Relaxed surfaces of Sb2OsO6 (P-1)

Miller indices refer to the conventional cell with roughly a = 7.2 Å, b = 11.0 Å, c = 6.5 Å, alpha = 64.0°, beta = 85.7°, gamma = 77.5°. A slab's termination, or an adsorbate's site, needn't be the most stable one. Unless it was free, the lattice is the bulk crystal's, which may come from another functional.

A (001) slab (48 O, 8 Os and 16 Sb atoms), relaxed in r2SCAN:
72
Lattice="7.2366 0 0 2.4739 10.7918 0 0 0 28.1961" pbc="T T F"
O 8.841 10.589 7.244
Sb 8.707 8.982 8.327
Sb 6.053 1.33 8.575
Sb 5.273 5.086 8.833
O 4.209 2.026 9.242
O 7.056 5.638 9.439
O 4.5 6.817 9.385
O 3.081 9.367 9.36
O 7.738 10.396 9.433
O 3.89 4.578 10.345
O 0.342 1.083 10.375
O 6.114 3.28 10.459
O 2.029 6.683 10.689
O 6.971 8.182 10.661
O 5.246 10.326 10.744
Sb 4.255 2.728 11.054
Os 7.451 6.43 11.138
Os 3.424 10.018 11.111
Os 3.839 6.511 11.157
Os 7.018 9.992 11.222
Sb 7.791 2.813 11.328
O 2.414 2.48 11.656
O 5.642 6.154 11.8
O 3.937 8.3 11.768
O 8.872 9.748 11.776
O 4.791 1.046 11.885
O 8.005 4.659 11.885
O 1.217 0.038 12.941
O 4.517 3.6 12.909
O 3.165 6.056 13.041
O 7.767 7.183 12.998
O 7.057 2.363 13.055
O 6.354 9.607 13.06
Sb 2.783 4.331 13.98
Sb 2.814 0.426 14.143
Sb 6.706 0.629 14.105
Sb 2.135 7.684 14.091
Sb 6.026 7.887 14.053
Sb 6.057 3.982 14.216
O 1.783 5.95 15.142
O 4.96 9.498 15.136
O 1.073 1.13 15.198
O 5.675 2.257 15.155
O 4.323 4.713 15.287
O 7.624 8.275 15.255
O 8.072 3.654 16.311
O 4.049 7.267 16.311
O 4.903 0.014 16.428
O 3.198 2.16 16.396
O 2.442 9.357 16.42
O 6.426 5.833 16.54
Sb 8.286 5.5 16.868
Os 5.001 1.802 17.04
Os 4.296 9.113 16.974
Os 1.389 1.883 17.058
Sb 4.585 5.585 17.142
Os 7.89 9.087 17.085
O 1.869 0.131 17.535
O 6.812 1.63 17.507
O 6.068 8.779 17.452
O 2.726 5.033 17.737
O 8.498 7.23 17.821
O 4.95 3.735 17.851
O 4.34 1.496 18.811
O 1.784 2.675 18.757
O 3.576 8.709 18.763
O 8.233 9.738 18.836
O 4.631 6.287 18.954
Sb 3.567 3.227 19.363
Sb 2.787 6.983 19.621
Sb 2.607 10.123 19.869
O 2.474 8.516 20.953

A (210) slab (96 O, 16 Os and 32 Sb atoms), relaxed in r2SCAN:
144
Lattice="6.4695 0 0 -2.5862 19.7253 0 0 0 28.8945" pbc="T T F"
O -0.392 4.428 7.286
O 3.095 10.914 7.266
Sb 1.742 4.313 7.398
Sb 5.071 10.623 7.391
O 0.44 13.479 7.617
O 1.702 2.418 7.662
Sb 2.668 17.023 7.789
O 5.031 8.677 7.854
O 2.58 15.131 8.126
O -0.263 18.874 8.326
Sb 0.546 1.252 8.81
O -0.279 15.686 8.755
O 3.494 4.353 8.862
O 0.534 10.829 8.939
Os 5.432 4.466 9.027
Os 1.123 14.192 8.987
O 5.523 2.534 9.129
O 5.233 6.32 9.092
O 2.574 8.929 9.061
Sb 2.476 10.938 9.122
O 4.071 17.406 9.122
Os 4.093 7.815 9.239
O 1.012 4.635 9.275
O 4.535 11.022 9.315
O 2.524 12.889 9.316
Os -0.42 17.432 9.253
O 1.591 17.432 9.428
O 5.562 0.046 10.136
O -0.364 13.215 10.085
O 2.735 6.709 10.234
O 1.333 1.752 10.59
Sb 2.436 4.752 10.698
Sb -0.455 11.289 10.701
O 1.479 14.892 10.697
O 4.686 8.524 10.822
Sb 4.086 1.298 10.856
O 5.187 4.368 10.948
Sb 4.503 14.298 10.88
Sb 1.112 7.862 11.04
Sb 2.901 18.006 10.977
O 2.2 10.661 11.072
O -0.865 17.35 11.058
O 0.819 5.95 11.65
O 4.235 12.512 11.679
O 1.145 19.084 11.667
O 5.38 1.598 12.396
O -1.617 19.398 12.449
Sb 0.913 1.659 12.543
O 4.578 6.395 12.524
O 1.396 12.866 12.506
O -0.7 14.698 12.461
Os -0.613 4.977 12.597
O 2.381 8.157 12.593
Os 1.273 14.793 12.629
O 2.887 1.768 12.745
O 0.796 3.618 12.683
Sb 2.858 11.53 12.721
O 3.244 14.93 12.717
Os -0.166 18.119 12.724
Os 4.357 8.25 12.763
O 1.064 16.677 12.787
O -0.132 8.354 12.874
O 4.273 10.18 12.936
O 4.451 3.977 13.599
O -1.57 17.113 13.724
O 1.447 10.524 13.762
Sb 4.221 2.071 14.232
Sb -1.913 15.166 14.208
O -0.001 5.689 14.281
Sb 1.178 8.62 14.364
O 3.462 12.372 14.405
O 0.348 18.863 14.375
O 0.573 1.391 14.489
Sb 2.857 5.142 14.531
O 1.1 14.625 14.52
O 4.035 8.073 14.613
Sb -0.187 11.691 14.663
Sb 3.361 18.322 14.687
O 2.587 3.238 15.132
O 3.018 16.375 15.17
O -0.416 9.785 15.295
O -0.239 3.583 15.959
O 4.166 5.408 16.02
Os -0.322 5.512 16.132
O 1.147 11.994 16.15
O 0.385 16.811 16.108
Sb 1.176 2.233 16.173
O 3.238 10.145 16.211
Os 1.614 15.368 16.171
O -1.796 18.558 16.178
O 1.653 5.605 16.302
Os 4.647 8.785 16.297
Os 0.175 18.694 16.265
O 2.638 0.896 16.389
O -0.544 7.368 16.37
Sb 3.122 12.104 16.352
O 3.065 14.09 16.446
O 2.148 18.79 16.434
O -1.345 12.164 16.498
O 6.269 1.25 17.215
O 3.216 7.812 17.244
O 0.303 14.403 17.228
O 1.835 3.101 17.823
O 2.313 16.138 17.836
Sb 2.923 5.9 17.854
O -1.153 9.394 17.946
Sb -1.452 15.482 17.917
Sb -0.052 12.464 18.038
Sb 3.415 19.19 18.015
O -0.652 5.238 18.072
Sb 4.489 2.473 18.194
Sb 1.598 9.011 18.196
O -0.031 18.595 18.198
O 2.702 12.011 18.305
O 1.299 7.054 18.66
O 4.398 0.547 18.81
O -1.527 13.716 18.759
O -0.143 16.056 19.467
O 1.51 0.874 19.578
O 5.969 2.74 19.579
O 3.022 9.127 19.619
Os 1.868 16.055 19.642
Os -0.059 5.948 19.656
Sb 1.558 2.824 19.773
O 1.461 4.833 19.834
O 5.271 7.442 19.802
O 4.98 11.228 19.766
O 3.847 16.082 19.773
Os 5.072 9.296 19.867
Os 0.325 19.296 19.907
O 3.501 2.934 19.956
O 0.54 9.409 20.033
Sb 3.489 12.51 20.085
O 1.727 17.802 20.14
O 1.711 14.613 20.569
O -1.131 18.357 20.769
O 5.473 5.086 21.041
Sb -1.22 16.465 21.105
O 2.332 11.344 21.233
O 3.594 0.284 21.278
Sb 5.433 3.139 21.504
Sb 2.293 9.449 21.496
O 0.939 2.848 21.628
O 4.426 9.334 21.608

A (121) slab (72 O, 12 Os and 24 Sb atoms, net moment 2 μB), relaxed in r2SCAN with the first 41 atoms held:
108
Lattice="9.2998 0 0 -2.5633 10.9414 0 0 0 28.2354" pbc="T T F"
O 0.622 1.096 11.679
O 5.927 4.772 11.658
O 1.914 8.294 11.739
O 4.021 6.599 12.109
O 0.052 10.254 12.146
Sb 3.099 2.455 12.297
Sb -0.872 6.074 12.33
Sb 4.467 9.717 12.321
O 1.304 5.78 12.45
O 6.636 9.437 12.441
O 5.263 2.146 12.479
O 7.444 0.533 13.218
O -0.463 7.846 13.248
Sb -0.302 1.814 13.266
O 1.252 3.096 13.314
O 3.517 4.197 13.261
Os 5.047 5.463 13.27
O 6.595 6.724 13.283
Os 1.085 9.106 13.261
O 2.615 10.373 13.271
O 3.433 1.483 14.052
O -0.504 5.133 14.091
O 4.828 8.789 14.082
Sb 5.596 1.173 14.235
Sb 1.665 4.853 14.211
Sb 7.004 8.496 14.201
O 0.653 0.555 14.438
O 6.08 4.315 14.386
O 2.111 7.971 14.422
O 4.218 6.276 14.792
O 8.073 2.532 14.853
O 0.205 9.797 14.874
Sb 2.305 0.673 15.5
Os 7.651 4.33 15.499
Os 3.696 7.958 15.501
O 1.843 2.491 16.126
O 3.274 9.756 16.147
O 7.13 6.012 16.208
O 3.958 0.792 16.562
O -0.064 4.317 16.577
O 5.267 7.973 16.614
O 7.616 0.648 7.234
O -0.154 8.037 7.217
Sb 7.4 4.805 7.837
O 3.926 0.706 7.944
Sb 1.954 1.031 7.856
O 0.047 4.395 7.946
Sb 3.427 8.417 7.903
O 5.383 8.116 7.985
Sb 3.848 4.165 8.728
O 2.182 2.757 8.775
O 7.682 6.554 8.817
Os 7.788 0.455 8.896
O 5.505 5.406 8.899
Os -0.063 7.795 8.883
O 3.644 10.149 8.881
O 0.006 1.613 9.006
O 1.483 8.954 9.059
O 7.483 3.669 9.509
O 2.137 0.03 9.6
O 3.577 7.319 9.588
Sb 0.44 3.515 9.662
Sb 5.823 7.192 9.677
Sb 1.792 10.859 9.69
O 0.887 6.523 9.806
O 4.763 2.862 9.906
O 6.208 10.166 9.852
O 6.775 1.165 10.283
O 2.868 4.856 10.316
O -1.041 8.529 10.277
Sb 6.374 3.014 11.016
Os 2.48 6.617 11.028
Os -1.494 10.288 11.054
O 8.021 3.036 12.072
Sb 4.263 3.708 16.762
Sb 8.463 0.178 16.857
O 6.518 3.503 16.882
O 2.564 7.172 16.905
Sb 0.32 7.647 16.851
O -1.382 10.849 16.949
O 4.73 5.531 17.599
Os 0.961 3.238 17.705
O 2.522 4.46 17.695
Os 6.258 6.799 17.709
Sb 2.394 10.445 17.749
O 8.732 1.974 17.765
O 0.831 9.263 17.778
O 6.452 0.819 17.859
O -1.531 8.078 17.892
O 4.653 2.825 18.491
O 0.701 6.535 18.532
Sb 3.082 6.277 18.634
Sb 6.746 2.609 18.656
O 6.048 10.221 18.688
O 2.04 2.113 18.859
O 7.216 5.6 18.935
O 3.326 9.215 18.896
O 5.149 7.337 19.226
Sb -1.316 9.717 19.212
O 0.26 4.043 19.327
O 4.219 0.356 19.507
Os -0.444 5.685 19.79
Os 3.372 1.855 20.071
Sb 4.985 9.104 20.159
O 6.96 8.798 20.571
O 4.403 2.82 21.02
O 2.31 1.211 21.265
O -0.36 6.387 21.311

A (031) slab (96 O, 16 Os and 32 Sb atoms, net moment 4 μB), relaxed in r2SCAN:
144
Lattice="7.2366 0 0 0.8703 17.6396 0 0 0 28.8744" pbc="T T F"
O 6.901 1.318 7.269
Sb 0.666 3.142 7.443
O 5.328 13.105 7.375
Sb 6.318 15.025 7.509
Sb 3.572 9.563 7.555
O 1.444 11.585 7.742
O 2.395 2.269 7.843
O 5.008 8.284 7.789
O 0.784 14.252 8.049
Sb 1.861 6.686 8.807
O 4.681 1.343 8.937
O 1.175 4.746 8.891
O 3.888 5.93 8.889
O 4.218 10.858 8.913
O 6.773 16.618 8.919
Os 6.484 0.844 9.043
Os 1.19 12.666 9.043
O 3.033 13.295 9.021
O 7.211 7.5 9.129
Os 4.786 12.715 9.093
Os 2.848 1.027 9.187
Sb 5.405 7.021 9.24
O 2.66 8.857 9.179
O 1.103 0.264 9.278
O 7.12 2.733 9.284
O 5.432 14.605 9.295
O 6.612 12.02 9.396
O 5.925 5.229 10.153
O 4.176 16.97 10.154
O 1.544 11.097 10.267
O 2.608 1.99 10.75
Sb 0.347 4.191 10.693
O 0.958 13.538 10.724
O 4.821 7.917 10.826
Sb 3.103 9.927 10.829
Sb 6.996 10.192 10.848
Sb 5.859 16.017 10.75
O 1.938 6.471 10.863
Sb 2.435 15.926 10.928
O 6.274 0.44 10.995
Sb 4.171 4.324 10.954
O 4.623 12.432 10.971
O 5.697 3.15 11.591
O 1.352 9.058 11.603
O 4.038 14.944 11.667
O 6.918 6.848 12.362
O 2.575 17.294 12.415
O 7.241 11.401 12.462
Sb 6.038 1.512 12.642
O 4.443 5.558 12.56
Os 1.518 7.363 12.566
Os 0.76 13.242 12.639
Os 4.378 13.267 12.643
O 4.229 0.743 12.654
Sb 2.439 1.503 12.715
O 0.63 2.209 12.663
Os 5.154 7.435 12.743
O 2.569 12.661 12.67
O 6.193 13.812 12.655
O 5.858 9.263 12.793
O 1.399 15.089 12.765
O 3.186 3.333 12.863
O 3.317 7.96 12.905
O 1.766 5.648 13.567
O 4.701 11.631 13.713
O 7.301 17.491 13.712
Sb 6.32 10.539 14.249
O 5.685 2.476 14.342
Sb 3.401 4.714 14.279
O 1.035 8.15 14.26
O 4.05 14.282 14.275
Sb 1.699 16.423 14.261
O 0.668 12.822 14.532
O 2.302 1.016 14.599
Sb 7.269 4.759 14.625
O 5.318 7.148 14.614
Sb 2.952 10.585 14.595
Sb 5.524 16.515 14.613
O 1.652 3.668 15.161
O 7.158 15.447 15.163
O 4.586 9.65 15.307
O 3.036 7.339 15.969
O 3.167 11.965 16.012
O 4.953 0.209 16.109
O 0.495 6.035 16.081
Os 1.199 7.863 16.131
O 0.16 1.486 16.22
Os 1.974 2.031 16.232
Os 5.593 2.056 16.235
O 3.783 2.637 16.205
O 5.723 13.089 16.212
Sb 3.914 13.795 16.159
Sb 7.551 13.786 16.232
O 2.124 14.556 16.22
Os 4.835 7.935 16.308
O 1.909 9.74 16.315
O 6.349 3.897 16.413
O 6.671 8.451 16.512
O 4.648 15.643 16.46
O 2.314 0.354 17.208
O 5.001 6.241 17.272
O 0.656 12.148 17.284
O 1.729 2.866 17.903
Sb 2.182 10.974 17.92
O 7.315 14.858 17.88
Sb 4.788 17.012 17.946
Sb 6.594 5.106 18.027
Sb 3.25 5.371 18.046
O 1.531 7.381 18.048
O 4.414 8.827 18.011
O 3.745 13.308 18.125
Sb 1.363 16.92 18.124
O 5.395 1.76 18.151
Sb 6.005 11.107 18.181
O 4.809 4.202 18.608
O 7.664 10.069 18.722
O 3.047 15.967 18.72
O 6.977 3.278 19.478
O 0.921 0.693 19.579
Sb 0.948 8.277 19.635
O 6.469 12.565 19.591
O 5.25 15.034 19.596
O 3.693 6.442 19.695
O 6.378 7.798 19.746
Os 3.504 14.271 19.688
Os 1.566 2.584 19.781
Os 5.163 2.632 19.832
Os 7.106 14.454 19.831
O 3.32 2.003 19.853
O 1.672 13.955 19.938
O 2.135 4.44 19.961
O 2.464 9.369 19.986
O 5.177 10.552 19.984
O 7.687 16.319 19.955
Sb 4.492 8.612 20.067
O 5.568 1.046 20.826
O 3.958 13.029 21.031
O 4.909 3.713 21.133
O 1.345 7.014 21.085
Sb 2.781 5.735 21.319
Sb 0.034 0.273 21.366
Sb 5.687 12.156 21.431
O 1.025 2.193 21.499
O 6.688 13.98 21.605
